Relaxed surfaces of Rb2MgZnF6 (Fm-3m)

Miller indices refer to the conventional cell with roughly a = 8.2 Å. A slab's termination, or an adsorbate's site, needn't be the most stable one. Unless it was free, the lattice is the bulk crystal's, which may come from another functional.

A (100) slab (18 F, 3 Mg, 6 Rb and 3 Zn atoms), relaxed in r2SCAN with the first 10 atoms held:
30
Lattice="5.7738 0 0 0 5.7738 0 0 0 26.1274" pbc="T T F"
Zn 0 0 12.033
F 1.458 1.458 12.033
F 4.316 1.458 12.033
Mg 2.887 2.887 12.033
F 1.458 4.316 12.033
F 4.316 4.316 12.033
F 0 0 14.095
Rb 2.887 0 14.074
Rb 0 2.887 14.074
F 2.887 2.887 14.053
F 1.439 1.439 7.891
F 4.335 1.439 7.891
F 1.439 4.335 7.891
F 4.335 4.335 7.891
Mg 0 0 8.011
Zn 2.887 2.887 8.016
Rb 2.887 0 9.934
Rb 0 2.887 9.934
F 0 0 9.971
F 2.887 2.887 10.029
Mg 0 0 16.125
F 1.426 1.426 16.117
F 4.348 1.426 16.117
Zn 2.887 2.887 16.119
F 1.426 4.348 16.117
F 4.348 4.348 16.117
F 0 0 18.1
Rb 2.887 0 18.137
Rb 0 2.887 18.137
F 2.887 2.887 18.12

A (211) slab (42 F, 7 Mg, 14 Rb and 7 Zn atoms), relaxed in r2SCAN:
70
Lattice="5.7738 0 0 0 14.1428 0 0 0 27.5842" pbc="T T F"
F 2.985 1.45 7.554
F 2.964 8.499 7.577
Rb 2.97 5.96 8.429
Rb 2.97 13.043 8.5
F 0.084 5.935 8.917
F 0.083 13.015 8.895
Zn 2.97 2.487 9.033
Mg 2.968 9.521 9.055
F 1.515 3.57 9.629
F 4.425 3.572 9.63
F 1.533 10.6 9.579
F 4.404 10.599 9.578
Rb 0.081 1.142 10.385
Mg 0.083 4.769 10.421
Rb 0.082 8.202 10.393
Zn 0.082 11.831 10.413
F 2.968 1.139 10.486
F 2.969 8.223 10.452
F 1.527 5.879 11.312
F 4.411 5.88 11.311
F 1.564 12.978 11.313
F 4.373 12.978 11.312
F 0.082 3.541 12.087
Zn 2.969 7.038 12.138
F 0.082 10.592 12.109
Mg 2.968 14.125 12.125
Rb 2.969 3.562 12.174
Rb 2.969 10.639 12.168
F 1.537 1.172 12.933
F 4.4 1.173 12.933
F 1.509 8.266 12.955
F 4.428 8.267 12.955
Zn 0.082 2.357 13.792
Rb 0.082 5.891 13.802
F 2.969 5.875 13.817
Mg 0.082 9.429 13.792
Rb 0.082 12.966 13.782
F 2.969 12.982 13.767
F 1.509 10.591 14.629
F 4.428 10.59 14.629
F 1.537 3.542 14.652
F 4.4 3.542 14.652
Rb 2.969 1.152 15.41
Rb 2.969 8.218 15.416
Zn 2.969 11.819 15.446
F 0.082 1.174 15.497
Mg 2.968 4.733 15.459
F 0.082 8.265 15.475
F 1.564 5.879 16.271
F 4.373 5.879 16.272
F 1.527 12.978 16.273
F 4.411 12.977 16.273
F 2.968 3.575 17.098
F 2.969 10.634 17.132
Rb 0.081 3.572 17.2
Zn 0.082 7.026 17.172
Rb 0.082 10.655 17.191
Mg 0.083 14.088 17.163
F 1.515 1.144 17.956
F 4.425 1.142 17.954
F 1.533 8.257 18.005
F 4.404 8.258 18.006
Mg 2.968 9.336 18.529
Zn 2.97 2.227 18.552
F 0.083 5.842 18.689
F 0.084 12.922 18.667
Rb 2.97 5.814 19.084
Rb 2.97 12.898 19.155
F 2.985 3.264 20.03
F 2.964 10.358 20.007

A (110) slab (24 F, 4 Mg, 8 Rb and 4 Zn atoms), relaxed in r2SCAN:
40
Lattice="5.7738 0 0 0 8.1654 0 0 0 27.4769" pbc="T T F"
F 1.614 0 8.09
F 4.335 4.083 8.157
Rb 0.037 2.024 9.076
Rb 0.037 6.142 9.076
Zn 2.773 0 9.545
F 2.921 2.084 9.494
F 2.921 6.081 9.494
Mg 3.102 4.083 9.554
F 4.388 0 10.696
F 1.442 4.083 10.667
F 1.411 0 10.976
F 4.363 4.083 10.991
Mg 5.737 0 12.277
F 0.009 2.018 12.273
Rb 2.893 2.044 12.32
Zn 0.071 4.083 12.284
F 0.009 6.147 12.273
Rb 2.893 6.122 12.32
F 4.292 0 13.645
F 1.51 4.083 13.696
F 1.377 0 13.781
F 4.369 4.083 13.832
Zn 2.816 0 15.193
Rb 5.767 2.039 15.157
F 2.878 2.065 15.204
Mg 2.923 4.083 15.199
F 2.878 6.101 15.204
Rb 5.767 6.127 15.157
F 4.298 0 16.485
F 1.476 4.083 16.501
F 1.445 0 16.81
F 4.272 4.083 16.78
Mg 5.559 0 17.923
Zn 0.114 4.083 17.932
F 5.74 1.998 17.983
F 5.74 6.167 17.983
Rb 2.85 2.059 18.401
Rb 2.85 6.106 18.401
F 4.326 0 19.32
F 1.273 4.083 19.387

A (210) slab (36 F, 6 Mg, 12 Rb and 6 Zn atoms), relaxed in r2SCAN:
60
Lattice="8.1654 0 0 -4.0827 9.1292 0 0 0 26.8735" pbc="T T F"
F 0.026 2.195 7.89
Rb 2.042 6.574 7.954
F 2.413 3.751 8.461
F 5.953 3.645 8.745
F 3.979 8.141 8.941
F 0.112 8.219 8.941
Zn -0.142 3.652 8.963
Mg 4.133 3.82 9.159
Rb 1.964 0.748 9.345
F 0.061 5.409 9.635
Rb 6.198 0.854 9.651
F 4.054 5.511 9.894
F 4.052 2.643 10.626
F 0.003 2.764 10.749
Mg -0.019 7.343 10.654
F 1.989 7.254 10.74
Zn 4.12 7.358 10.715
F -1.994 7.305 10.75
F 0.007 0.062 11.611
Rb 2.017 4.58 11.649
F 0.005 9.119 11.623
Rb -2.021 4.616 11.666
Mg 0.009 1.819 12.525
F 2.025 1.848 12.518
Zn 4.071 1.782 12.523
F 6.139 1.848 12.484
F -0.009 6.363 12.465
F 4.093 6.393 12.564
F 4.089 3.67 13.404
Rb -2.035 8.227 13.444
Rb 2.035 8.206 13.429
F -0.007 3.633 13.47
F -0.011 0.911 14.31
Mg 4.074 5.485 14.349
F 4.091 0.94 14.408
F -2.057 5.456 14.39
Zn 0.011 5.522 14.35
F 2.058 5.455 14.355
Rb 2.066 2.723 15.225
Rb 6.103 2.688 15.208
F 4.075 7.241 15.263
F -0.005 7.314 15.25
F 2.094 0.049 16.133
F 4.08 4.539 16.125
F 1.994 9.127 16.123
F 0.031 4.661 16.247
Mg 0.019 9.089 16.22
Zn 4.046 9.074 16.158
F 0.028 1.792 16.98
F 4.022 1.894 17.239
Rb -2.116 6.45 17.223
Rb 2.119 6.556 17.528
Mg -0.05 3.483 17.714
Zn 4.225 3.651 17.91
F -0.112 8.214 17.933
F 4.186 8.291 17.932
F 6.295 3.659 18.128
F 1.67 3.552 18.413
Rb 2.041 0.729 18.919
F 4.056 5.108 18.983

A (111) slab (36 F, 6 Mg, 12 Rb and 6 Zn atoms), relaxed in r2SCAN:
60
Lattice="5.7738 0 0 0 10.0005 0 0 0 30.0428" pbc="T T F"
Zn 0 3.4 8.702
Rb 2.887 1.327 8.945
F 1.597 4.203 8.908
F 4.176 4.203 8.908
Rb 0 7.002 8.866
F 0 1.605 8.983
F 2.887 6.557 9.174
F 1.363 9.269 9.244
F 4.41 9.269 9.244
Mg 2.887 5.067 10.29
Mg 0 9.965 10.344
F 2.887 3.344 11.345
Rb 2.887 8.308 11.292
F 1.402 0.923 11.465
F 4.371 0.923 11.465
F 1.406 5.748 11.453
F 4.367 5.748 11.453
F 0 8.344 11.544
Rb 0 3.339 11.684
Zn 2.887 1.658 12.634
Zn 0 6.675 12.653
Rb 2.887 5.025 13.838
Rb 0 9.978 13.844
F 2.887 9.988 13.828
F 1.442 2.527 13.852
F 4.332 2.527 13.852
F 0 4.981 13.88
F 1.465 7.489 13.861
F 4.309 7.489 13.861
Mg 0 3.333 15.021
Mg 2.887 8.334 15.021
Rb 2.887 1.642 16.205
F 0 1.686 16.163
F 1.442 4.14 16.191
F 4.332 4.14 16.191
Rb 0 6.69 16.199
F 2.887 6.679 16.215
F 1.465 9.179 16.182
F 4.309 9.179 16.182
Zn 2.887 5.009 17.409
Zn 0 9.992 17.39
Rb 0 3.328 18.359
F 0 8.324 18.499
F 1.406 0.919 18.59
F 4.367 0.919 18.59
F 1.402 5.744 18.578
F 4.371 5.744 18.578
F 2.887 3.323 18.698
Rb 2.887 8.359 18.751
Mg 0 6.703 19.699
Mg 2.887 1.6 19.753
F 1.363 7.398 20.799
F 4.41 7.398 20.799
F 2.887 0.11 20.868
F 1.597 2.464 21.135
F 4.176 2.464 21.135
F 0 5.062 21.06
Rb 2.887 5.34 21.098
Rb 0 9.665 21.177
Zn 0 3.267 21.341

A (100) slab (30 F, 5 Mg, 10 Rb and 5 Zn atoms), relaxed in r2SCAN with the first 20 atoms held:
50
Lattice="5.7738 0 0 0 5.7738 0 0 0 34.2928" pbc="T T F"
F 0 0 14.095
Rb 2.887 0 14.074
Rb 0 2.887 14.074
F 2.887 2.887 14.053
Mg 0 0 16.115
F 1.429 1.429 16.115
F 4.345 1.429 16.115
Zn 2.887 2.887 16.115
F 1.429 4.345 16.115
F 4.345 4.345 16.115
F 0 0 18.136
Rb 2.887 0 18.157
Rb 0 2.887 18.157
F 2.887 2.887 18.177
Zn 0 0 20.198
F 1.458 1.458 20.198
F 4.316 1.458 20.198
Mg 2.887 2.887 20.198
F 1.458 4.316 20.198
F 4.316 4.316 20.198
F 1.439 1.439 7.892
F 4.335 1.439 7.892
F 1.439 4.335 7.892
F 4.335 4.335 7.892
Mg 0 0 8.014
Zn 2.887 2.887 8.019
Rb 2.887 0 9.931
Rb 0 2.887 9.931
F 0 0 9.973
F 2.887 2.887 10.033
Zn 0 0 12.04
F 1.457 1.457 12.025
F 4.317 1.457 12.025
Mg 2.887 2.887 12.04
F 1.457 4.317 12.025
F 4.317 4.317 12.025
Rb 2.887 0 22.236
Rb 0 2.887 22.236
F 2.887 2.887 22.222
F 0 0 22.258
Mg 0 0 24.288
F 1.426 1.426 24.281
F 4.348 1.426 24.281
Zn 2.887 2.887 24.285
F 1.426 4.348 24.281
F 4.348 4.348 24.281
F 0 0 26.264
Rb 2.887 0 26.301
Rb 0 2.887 26.301
F 2.887 2.887 26.286
